Hexagonal Hg3PdGa2Al3 from first principles

This crystal was derived from Mg3PdGa2Al3 (P-62m; itself a constructed crystal) by replacing Mg by Hg.

Our DFT code relaxed the cell in PBEsol, with our DFT code's soft PAW datasets, plane waves to 420 eV, Gaussian smearing of 0.1 eV. A copy was also relaxed with the hybrid HSE06 (our DFT code), the machine-learned potential PET-MAD-S 1.6 and r2SCAN (our DFT code).

Computing times, on virtual CPUs of a shared AMD EPYC server
Method | k-points | One run
PBEsol (our DFT code) | 5×5×8 | 29 s on 1 CPU
r2SCAN (our DFT code) | 5×5×8 | 36 s on 1 CPU
r2SCAN-L (VASP) | 5×5×8 | not given
HSE06 (our DFT code) | 5×5×8 | 1.7 min on 6 CPUs
PET-MAD-S 1.6 | n/a | 1.1 s on 1 CPU
One run is the wall time to compute the 9-atom cell from scratch, at fixed geometry with those k-points, plus any analysis of its bands, orbitals and charges, which differs between methods.

HSE06 tends to make a metal's bands too wide and its moments too large, so a GGA is often nearer to measurement. The density of states is a broadened average over interpolated bands, and can be 20% or more from the value at the Fermi level itself.

Property | PBEsol | HSE06 | PET-MAD-S 1.6 | r2SCAN
Formation energy (eV/atom) | −0.090 | −0.078 | −0.024 | −0.001
Volume per atom (Å³) | 18.58 | 19.17 | 18.76 | 18.99
Density of states at E_F (states/eV per atom) | 0.41 | 0.35 | n/a | 0.37
Highest phonon at Γ (cm⁻¹) | 249 | 249 | 255 | 247

It has no band gap in PBEsol. It has none in HSE06 either. With 7×7×11 k-points in place of 5×5×8, PBEsol gives a density of states at E_F of 0.37 states/eV per atom.

At 0 K, PBEsol finds almost no stiffness against one strain.

Hexagonal, P-62m (No. 189), with a = 7.129 Å, c = 3.799 Å
Hg 3f (0, 0.6072, 0)
Al 3g (0, 0.2518, 1/2)
Ga 2d (1/3, 2/3, 1/2)
Pd 1a (0, 0, 0)